Relaxed structures from a DFT study of Al on Ga's site at the threading edge (a-type) dislocation in GaN (P63mc)

They can include metastable forms and reference structures, such as a clean host or a free molecule. Learned potentials proposed many of the starting structures, and made any amorphous part.

Carriers that the clean core traps (340 Ga and 340 N atoms, charge -1), relaxed in r2SCAN:
680
Lattice="27.1054 0 -0.0001 1.511 27.6512 -0.0001 0 0 10.3674" pbc="T T T"
Ga 7.867 4.75 0
Ga 19.522 7.013 -0.001
Ga 17.974 9.808 0.003
Ga 21.074 9.774 0.003
Ga 14.911 9.945 0.002
Ga 24.165 9.851 0.003
Ga 27.194 10.045 0.002
Ga 11.896 10.132 0.002
Ga 19.519 12.545 0.004
Ga 22.58 12.566 0.004
Ga 16.497 12.695 0.003
Ga 25.588 12.766 0.002
Ga 13.502 12.898 0.002
Ga 1.444 13.058 0.001
Ga 10.527 13.125 0.002
Ga 4.452 13.266 0.001
Ga 7.514 13.287 0.001
Ga 21.038 15.258 0.002
Ga 18.053 15.424 0.002
Ga 24.019 15.468 0.002
Ga 15.08 15.666 0.003
Ga 26.98 15.769 0.002
Ga 12.081 15.865 0.004
Ga 2.895 15.974 0.004
Ga 9.047 16.016 0.004
Ga 5.969 16.057 0.004
Ga 19.648 18.095 -0.001
Ga 22.415 18.113 -0.001
Ga 16.734 18.418 0.006
Ga 25.326 18.479 0.006
Ga 13.702 18.607 0.005
Ga 1.269 18.684 0.005
Ga 10.625 18.748 0.004
Ga 4.376 18.797 0.004
Ga 7.507 18.816 0.004
Ga 18.851 21.113 0.002
Ga 23.209 21.135 0
Ga 15.577 21.288 -0.001
Ga 12.341 21.448 0
Ga 2.653 21.489 0
Ga 9.118 21.542 0
Ga 5.891 21.558 0
Ga 21.031 23.699 0.003
Ga 17.527 23.896 0.003
Ga 24.544 23.915 0.003
Ga 27.947 24.101 -0.001
Ga 15.941 26.661 0
Ga 26.139 26.665 0
N 17.977 9.818 1.948
N 21.077 9.781 1.947
N 24.17 9.86 1.946
N 14.906 9.957 1.949
N 11.878 10.148 1.947
N 27.21 10.056 1.945
N 3.035 10.378 1.926
N 8.943 10.42 1.926
N 5.988 10.651 1.903
N 19.526 12.562 1.939
N 22.573 12.583 1.939
N 16.503 12.707 1.944
N 25.581 12.777 1.941
N 13.509 12.918 1.947
N 1.436 13.068 1.939
N 10.533 13.138 1.941
N 4.438 13.294 1.932
N 7.526 13.316 1.933
N 21.037 15.293 1.922
N 18.047 15.43 1.935
N 24.022 15.472 1.934
N 15.083 15.686 1.946
N 26.974 15.783 1.943
N 12.087 15.881 1.946
N 2.886 15.99 1.942
N 9.058 16.032 1.943
N 5.97 16.069 1.943
N 19.572 18.109 1.913
N 22.487 18.126 1.912
N 16.692 18.44 1.942
N 25.364 18.497 1.941
N 13.685 18.621 1.947
N 1.285 18.695 1.945
N 4.383 18.801 1.947
N 7.51 18.821 1.948
N 10.623 18.757 1.948
N 18.588 21.152 1.931
N 23.465 21.172 1.929
N 15.492 21.299 1.95
N 26.579 21.34 1.949
N 19.521 1.533 1.962
N 16.192 1.589 1.963
N 22.857 1.576 1.963
N 12.818 1.747 1.963
N 26.25 1.727 1.962
N 2.559 1.91 1.965
N 9.423 1.925 1.965
N 5.995 2.087 1.972
N 17.882 4.281 1.959
N 21.164 4.266 1.959
N 24.472 4.337 1.96
N 14.587 4.374 1.96
N 0.729 4.497 1.962
N 11.244 4.538 1.963
N 4.166 4.709 1.97
N 7.82 4.728 1.972
N 19.524 7.012 1.954
N 22.733 7.033 1.954
N 16.323 7.077 1.955
N 25.954 7.147 1.955
N 13.121 7.216 1.956
N 2.092 7.363 1.953
N 9.893 7.416 1.954
N 5.211 7.798 1.952
N 6.78 7.809 1.953
N 12.316 21.446 1.953
N 2.678 21.482 1.952
N 5.898 21.55 1.954
N 9.114 21.536 1.954
N 21.031 23.637 1.98
N 17.511 23.884 1.968
N 24.559 23.899 1.967
N 14.136 24.061 1.96
N 27.956 24.08 1.96
N 4.198 24.222 1.959
N 10.808 24.209 1.96
N 7.507 24.267 1.96
N 19.35 26.461 1.968
N 22.715 26.461 1.968
N 15.94 26.637 1.964
N 26.141 26.636 1.963
N 2.442 26.813 1.962
N 12.554 26.814 1.962
N 5.83 26.967 1.964
N 9.18 26.967 1.965
Ga 19.915 19.935 2.497
Ga 22.141 19.952 2.495
Ga 17.85 0.673 2.589
Ga 21.192 0.672 2.589
Ga 14.472 0.827 2.591
Ga 24.585 0.823 2.591
Ga 0.887 1 2.592
Ga 11.085 1.004 2.591
Ga 4.308 1.171 2.589
Ga 7.68 1.173 2.589
Ga 16.217 3.438 2.59
Ga 19.52 3.38 2.591
Ga 22.83 3.422 2.59
Ga 12.882 3.588 2.591
Ga 26.185 3.564 2.591
Ga 2.482 3.75 2.595
Ga 9.499 3.768 2.595
Ga 5.995 3.966 2.596
Ga 17.908 6.122 2.592
Ga 21.135 6.107 2.592
Ga 14.686 6.217 2.592
Ga 24.374 6.176 2.592
Ga 0.528 6.331 2.591
Ga 11.449 6.377 2.591
Ga 3.818 6.529 2.592
Ga 8.176 6.552 2.593
Ga 19.519 8.848 2.596
Ga 16.401 8.917 2.596
Ga 22.65 8.868 2.596
Ga 25.757 8.98 2.597
Ga 13.324 9.058 2.596
Ga 1.7 9.186 2.598
Ga 10.292 9.246 2.597
Ga 4.611 9.553 2.591
Ga 7.378 9.569 2.591
Ga 17.979 11.649 2.596
Ga 21.057 11.608 2.596
Ga 24.131 11.691 2.596
Ga 14.945 11.8 2.596
Ga 27.152 11.896 2.594
Ga 11.946 11.998 2.594
Ga 3.007 12.197 2.594
Ga 8.973 12.241 2.594
Ga 5.988 12.406 2.594
Ga 19.512 14.378 2.594
Ga 22.574 14.399 2.593
Ga 16.499 14.54 2.594
Ga 25.582 14.607 2.593
Ga 13.524 14.766 2.594
Ga 1.438 14.899 2.594
Ga 10.529 14.97 2.594
Ga 4.446 15.099 2.596
Ga 7.507 15.12 2.596
Ga 21.036 17.09 2.577
Ga 18.057 17.249 2.589
Ga 24.014 17.29 2.589
Ga 15.13 17.533 2.594
Ga 26.937 17.62 2.594
Ga 12.115 17.719 2.594
Ga 2.861 17.814 2.595
Ga 5.952 17.891 2.595
Ga 9.052 17.857 2.595
Ga 16.983 20.263 2.589
Ga 25.08 20.313 2.588
Ga 13.859 20.455 2.587
Ga 28.221 20.52 2.588
Ga 4.306 20.63 2.59
Ga 10.692 20.589 2.59
Ga 7.504 20.651 2.591
Ga 19.159 22.914 2.591
Ga 22.905 22.932 2.59
Ga 15.762 23.121 2.585
Ga 26.316 23.157 2.585
Ga 2.561 23.312 2.587
Ga 12.434 23.28 2.587
Ga 5.864 23.385 2.589
Ga 9.144 23.373 2.589
Ga 21.031 25.544 2.587
Ga 17.599 25.719 2.589
Ga 24.472 25.731 2.589
Ga 14.206 25.897 2.589
Ga 27.885 25.912 2.589
Ga 4.167 26.063 2.589
Ga 7.506 26.112 2.589
Ga 10.837 26.053 2.589
N 17.912 6.129 4.546
N 21.128 6.115 4.546
N 14.71 6.218 4.544
N 24.348 6.183 4.544
N 0.447 6.325 4.541
N 11.534 6.366 4.541
N 3.561 6.492 4.521
N 8.438 6.512 4.522
N 19.516 8.844 4.54
N 16.403 8.908 4.54
N 22.643 8.864 4.539
N 13.341 9.044 4.538
N 25.741 8.97 4.537
N 1.662 9.168 4.533
N 10.333 9.225 4.534
N 4.539 9.54 4.503
N 7.453 9.556 4.504
N 17.968 11.633 4.535
N 21.056 11.595 4.535
N 24.14 11.675 4.534
N 14.938 11.784 4.538
N 27.158 11.882 4.535
N 11.943 11.979 4.538
N 3.004 12.193 4.525
N 8.979 12.235 4.526
N 5.989 12.372 4.514
N 19.5 14.349 4.525
N 22.588 14.371 4.524
N 16.493 14.527 4.533
N 25.59 14.597 4.531
N 13.517 14.747 4.539
N 1.444 14.888 4.533
N 10.523 14.958 4.536
N 4.453 15.082 4.53
N 7.5 15.103 4.531
N 21.038 17.013 4.494
N 18.083 17.244 4.518
N 23.991 17.287 4.518
N 15.148 17.517 4.539
N 26.921 17.609 4.536
N 12.12 17.707 4.541
N 2.856 17.804 4.538
N 9.049 17.847 4.54
N 5.949 17.884 4.539
N 20.246 19.856 4.547
N 21.814 19.868 4.546
N 17.133 20.249 4.546
N 24.934 20.302 4.544
N 13.905 20.449 4.548
N 28.177 20.518 4.546
N 4.293 20.632 4.546
N 10.703 20.588 4.547
N 7.502 20.653 4.546
N 17.846 0.698 4.557
N 21.196 0.699 4.556
N 14.472 0.851 4.554
N 24.584 0.852 4.554
N 0.885 1.029 4.555
N 11.086 1.028 4.556
N 4.312 1.204 4.56
N 7.676 1.204 4.56
N 19.519 3.398 4.552
N 22.828 3.443 4.551
N 16.218 3.455 4.552
N 12.89 3.604 4.552
N 26.176 3.585 4.551
N 2.468 3.766 4.559
N 9.515 3.78 4.559
N 5.996 4.028 4.572
N 19.206 22.937 4.563
N 22.861 22.956 4.562
N 15.782 23.127 4.555
N 26.298 23.168 4.554
N 2.555 23.328 4.551
N 12.439 23.291 4.552
N 5.862 23.398 4.55
N 9.145 23.384 4.551
N 21.032 25.578 4.564
N 17.604 25.739 4.557
N 24.468 25.755 4.557
N 14.208 25.917 4.554
N 27.882 25.938 4.554
N 4.169 26.089 4.555
N 7.505 26.132 4.554
N 10.834 26.075 4.555
Ga 4.885 7.713 5.087
Ga 7.111 7.729 5.088
Ga 16.189 1.612 5.181
Ga 19.52 1.553 5.181
Ga 22.859 1.602 5.181
Ga 12.82 1.768 5.181
Ga 26.247 1.753 5.181
Ga 2.554 1.934 5.181
Ga 9.427 1.946 5.181
Ga 5.995 2.121 5.179
Ga 17.882 4.292 5.181
Ga 21.162 4.28 5.181
Ga 14.592 4.385 5.179
Ga 24.465 4.353 5.179
Ga 0.71 4.508 5.177
Ga 11.263 4.544 5.176
Ga 4.121 4.732 5.183
Ga 7.867 4.75 5.183
Ga 19.522 7.013 5.183
Ga 22.72 7.035 5.182
Ga 16.334 7.076 5.182
Ga 25.91 7.146 5.18
Ga 13.167 7.21 5.179
Ga 1.946 7.351 5.18
Ga 10.043 7.401 5.18
Ga 17.974 9.808 5.187
Ga 21.074 9.774 5.187
Ga 14.911 9.945 5.186
Ga 24.165 9.851 5.187
Ga 27.194 10.045 5.186
Ga 11.896 10.132 5.185
Ga 3.012 10.375 5.181
Ga 8.969 10.416 5.181
Ga 5.99 10.574 5.17
Ga 19.519 12.545 5.188
Ga 22.58 12.566 5.188
Ga 16.497 12.695 5.186
Ga 25.588 12.766 5.186
Ga 13.502 12.898 5.186
Ga 1.444 13.058 5.185
Ga 10.527 13.125 5.186
Ga 4.452 13.266 5.185
Ga 7.514 13.287 5.185
Ga 21.038 15.259 5.186
Ga 18.053 15.424 5.186
Ga 24.019 15.468 5.186
Ga 15.08 15.666 5.186
Ga 26.98 15.769 5.186
Ga 12.081 15.865 5.188
Ga 2.895 15.974 5.188
Ga 9.047 16.016 5.188
Ga 5.969 16.057 5.187
Ga 19.648 18.096 5.182
Ga 22.415 18.113 5.182
Ga 16.734 18.418 5.19
Ga 25.326 18.479 5.189
Ga 13.702 18.607 5.188
Ga 1.269 18.684 5.188
Ga 10.625 18.748 5.188
Ga 4.376 18.797 5.187
Ga 7.507 18.816 5.187
Ga 18.851 21.113 5.186
Ga 23.208 21.135 5.184
Ga 15.577 21.288 5.183
Ga 26.498 21.334 5.182
Ga 12.34 21.448 5.183
Ga 2.653 21.489 5.183
Ga 9.118 21.542 5.184
Ga 5.891 21.558 5.184
Ga 21.031 23.699 5.187
Ga 17.527 23.896 5.186
Ga 24.544 23.915 5.186
Ga 14.145 24.077 5.182
Ga 27.947 24.101 5.183
Ga 4.196 24.243 5.182
Ga 10.809 24.227 5.182
Ga 7.506 24.285 5.182
Ga 19.346 26.492 5.181
Ga 22.719 26.494 5.181
Ga 15.941 26.661 5.183
Ga 26.139 26.665 5.183
Ga 2.441 26.842 5.182
Ga 12.554 26.838 5.182
Ga 5.834 26.993 5.181
Ga 9.176 26.992 5.181
N 19.521 1.533 7.146
N 16.192 1.589 7.147
N 22.857 1.576 7.147
N 12.818 1.747 7.146
N 26.25 1.727 7.146
N 2.559 1.91 7.149
N 9.423 1.925 7.149
N 17.882 4.281 7.143
N 21.164 4.266 7.142
N 24.472 4.337 7.143
N 14.587 4.374 7.144
N 0.729 4.497 7.146
N 11.244 4.538 7.147
N 19.524 7.012 7.138
N 22.733 7.033 7.138
N 16.323 7.077 7.139
N 25.954 7.147 7.138
N 13.121 7.216 7.14
N 2.092 7.363 7.136
N 9.893 7.416 7.137
N 5.211 7.798 7.136
N 6.78 7.809 7.137
N 17.977 9.818 7.132
N 21.077 9.781 7.131
N 24.17 9.861 7.13
N 14.906 9.957 7.133
N 11.878 10.148 7.131
N 27.21 10.056 7.128
N 3.035 10.378 7.11
N 8.943 10.42 7.11
N 5.988 10.651 7.087
N 19.526 12.562 7.123
N 22.573 12.583 7.122
N 16.503 12.707 7.128
N 25.581 12.777 7.125
N 13.509 12.918 7.13
N 1.436 13.068 7.123
N 10.533 13.138 7.125
N 4.438 13.294 7.116
N 7.526 13.316 7.116
N 21.037 15.293 7.106
N 18.047 15.43 7.118
N 24.022 15.472 7.117
N 15.083 15.686 7.13
N 26.974 15.783 7.127
N 12.087 15.881 7.129
N 2.886 15.99 7.126
N 9.058 16.032 7.127
N 5.97 16.069 7.126
N 19.573 18.108 7.096
N 22.487 18.125 7.095
N 16.692 18.44 7.126
N 25.364 18.497 7.125
N 13.685 18.621 7.13
N 1.285 18.695 7.129
N 4.383 18.801 7.131
N 7.51 18.821 7.132
N 10.623 18.757 7.132
N 18.587 21.153 7.115
N 23.465 21.173 7.113
N 15.491 21.299 7.133
N 26.579 21.34 7.132
N 12.316 21.446 7.136
N 2.678 21.482 7.136
N 5.898 21.55 7.137
N 9.114 21.536 7.137
N 14.136 24.061 7.144
N 27.956 24.08 7.143
N 4.198 24.222 7.143
N 10.808 24.209 7.143
N 7.507 24.267 7.143
N 15.94 26.637 7.148
N 26.141 26.636 7.147
N 2.442 26.813 7.146
N 12.554 26.814 7.146
N 5.83 26.967 7.148
N 9.18 26.967 7.148
N 5.995 2.087 7.155
N 4.166 4.709 7.154
N 7.82 4.728 7.155
N 21.031 23.637 7.163
N 17.511 23.884 7.151
N 24.559 23.899 7.15
N 19.35 26.461 7.152
N 22.715 26.461 7.152
Ga 19.915 19.936 7.68
Ga 22.141 19.952 7.679
Ga 17.85 0.673 7.773
Ga 21.192 0.672 7.773
Ga 14.472 0.827 7.774
Ga 24.585 0.823 7.774
Ga 0.887 1 7.775
Ga 11.085 1.004 7.775
Ga 4.308 1.171 7.773
Ga 7.68 1.173 7.773
Ga 16.217 3.438 7.774
Ga 19.52 3.38 7.774
Ga 22.83 3.422 7.774
Ga 12.882 3.588 7.774
Ga 26.185 3.564 7.775
Ga 2.482 3.75 7.778
Ga 9.499 3.768 7.778
Ga 5.995 3.966 7.779
Ga 17.908 6.122 7.776
Ga 21.135 6.107 7.776
Ga 14.686 6.217 7.775
Ga 24.374 6.176 7.775
Ga 0.528 6.331 7.774
Ga 11.449 6.377 7.774
Ga 3.818 6.529 7.776
Ga 8.176 6.552 7.777
Ga 19.519 8.848 7.779
Ga 16.401 8.917 7.78
Ga 22.65 8.868 7.779
Ga 25.757 8.98 7.78
Ga 13.324 9.058 7.78
Ga 1.7 9.186 7.781
Ga 10.292 9.246 7.781
Ga 4.611 9.553 7.775
Ga 7.378 9.569 7.774
Ga 17.979 11.649 7.78
Ga 21.057 11.608 7.779
Ga 24.131 11.691 7.78
Ga 14.945 11.8 7.78
Ga 27.152 11.896 7.778
Ga 11.946 11.998 7.778
Ga 3.007 12.197 7.778
Ga 8.973 12.241 7.778
Ga 5.988 12.406 7.778
Ga 19.512 14.378 7.777
Ga 22.574 14.399 7.777
Ga 16.499 14.54 7.778
Ga 25.582 14.607 7.776
Ga 13.524 14.766 7.777
Ga 1.438 14.899 7.778
Ga 10.529 14.97 7.778
Ga 4.446 15.099 7.78
Ga 7.507 15.12 7.78
Ga 21.036 17.091 7.761
Ga 18.057 17.249 7.773
Ga 24.014 17.29 7.772
Ga 15.13 17.533 7.777
Ga 26.937 17.62 7.778
Ga 12.115 17.719 7.778
Ga 2.861 17.814 7.779
Ga 5.952 17.891 7.778
Ga 9.052 17.857 7.778
Ga 16.983 20.264 7.772
Ga 25.081 20.314 7.772
Ga 13.859 20.454 7.771
Ga 28.221 20.52 7.772
Ga 4.306 20.63 7.774
Ga 10.692 20.589 7.774
Ga 7.504 20.651 7.774
Ga 19.159 22.915 7.775
Ga 22.906 22.933 7.774
Ga 15.762 23.121 7.768
Ga 26.317 23.158 7.768
Ga 2.561 23.312 7.771
Ga 12.433 23.28 7.771
Ga 5.864 23.385 7.772
Ga 9.144 23.373 7.772
Ga 21.031 25.544 7.77
Ga 17.599 25.719 7.773
Ga 24.472 25.731 7.773
Ga 14.206 25.897 7.773
Ga 27.885 25.912 7.773
Ga 4.167 26.063 7.773
Ga 7.506 26.112 7.772
Ga 10.837 26.053 7.773
N 17.846 0.698 9.74
N 21.196 0.699 9.74
N 14.472 0.851 9.738
N 24.584 0.852 9.738
N 0.886 1.029 9.739
N 11.086 1.028 9.739
N 4.312 1.204 9.744
N 7.676 1.204 9.744
N 19.519 3.398 9.735
N 22.828 3.443 9.735
N 16.218 3.455 9.735
N 12.89 3.604 9.736
N 26.176 3.585 9.735
N 2.468 3.766 9.742
N 9.515 3.78 9.743
N 17.912 6.129 9.729
N 21.128 6.115 9.729
N 14.71 6.218 9.728
N 24.348 6.183 9.728
N 0.447 6.325 9.725
N 11.534 6.366 9.725
N 3.561 6.492 9.705
N 8.438 6.512 9.706
N 19.516 8.844 9.724
N 16.403 8.908 9.723
N 22.643 8.864 9.723
N 13.341 9.044 9.722
N 25.741 8.97 9.721
N 1.662 9.168 9.716
N 10.333 9.225 9.718
N 4.539 9.54 9.687
N 7.453 9.556 9.688
N 17.968 11.633 9.719
N 21.056 11.595 9.718
N 24.14 11.675 9.718
N 14.938 11.784 9.721
N 27.158 11.882 9.718
N 11.943 11.979 9.722
N 3.004 12.193 9.709
N 8.979 12.235 9.71
N 5.989 12.372 9.698
N 19.5 14.349 9.708
N 22.588 14.371 9.708
N 16.493 14.527 9.717
N 25.59 14.597 9.715
N 13.517 14.747 9.722
N 1.444 14.888 9.717
N 10.523 14.958 9.719
N 4.453 15.082 9.714
N 7.5 15.103 9.715
N 21.038 17.014 9.679
N 18.083 17.244 9.702
N 23.991 17.288 9.702
N 15.148 17.517 9.723
N 26.921 17.609 9.72
N 12.12 17.707 9.725
N 2.856 17.804 9.722
N 9.049 17.847 9.723
N 5.949 17.884 9.722
N 20.246 19.856 9.729
N 21.814 19.867 9.728
N 17.133 20.249 9.73
N 24.934 20.302 9.728
N 13.905 20.449 9.732
N 28.177 20.518 9.73
N 4.293 20.632 9.73
N 10.703 20.588 9.73
N 7.502 20.653 9.73
N 19.206 22.937 9.747
N 22.86 22.956 9.746
N 15.782 23.127 9.739
N 26.298 23.168 9.737
N 2.555 23.328 9.735
N 12.439 23.291 9.736
N 5.862 23.398 9.734
N 9.145 23.384 9.734
N 21.032 25.578 9.747
N 17.604 25.739 9.741
N 24.467 25.755 9.74
N 14.208 25.917 9.738
N 27.882 25.938 9.738
N 4.169 26.089 9.738
N 7.505 26.132 9.737
N 10.834 26.075 9.739
N 5.996 4.028 9.755
Ga 4.885 7.713 10.271
Ga 7.111 7.729 10.272
Ga 16.189 1.612 10.364
Ga 19.52 1.553 10.364
Ga 22.859 1.602 10.365
Ga 12.82 1.768 10.365
Ga 26.247 1.753 10.365
Ga 2.554 1.934 10.365
Ga 9.427 1.946 10.365
Ga 5.995 2.121 10.362
Ga 17.882 4.292 10.364
Ga 21.162 4.28 10.364
Ga 14.592 4.385 10.363
Ga 24.465 4.353 10.363
Ga 0.71 4.508 10.361
Ga 11.263 4.544 10.36
Ga 4.121 4.732 10.366
Ga 22.72 7.035 10.366
Ga 16.334 7.076 10.365
Ga 25.91 7.145 10.364
Ga 13.167 7.21 10.363
Ga 1.946 7.351 10.364
Ga 10.043 7.401 10.364
Ga 3.012 10.375 10.364
Ga 8.969 10.416 10.365
Ga 5.99 10.574 10.353
Ga 26.498 21.334 10.366
Ga 14.145 24.077 10.366
Ga 4.196 24.243 10.366
Ga 10.809 24.227 10.366
Ga 7.506 24.285 10.366
Ga 19.346 26.492 10.364
Ga 22.718 26.494 10.364
Ga 2.441 26.842 10.366
Ga 12.554 26.838 10.366
Ga 5.834 26.993 10.365
Ga 9.176 26.992 10.365
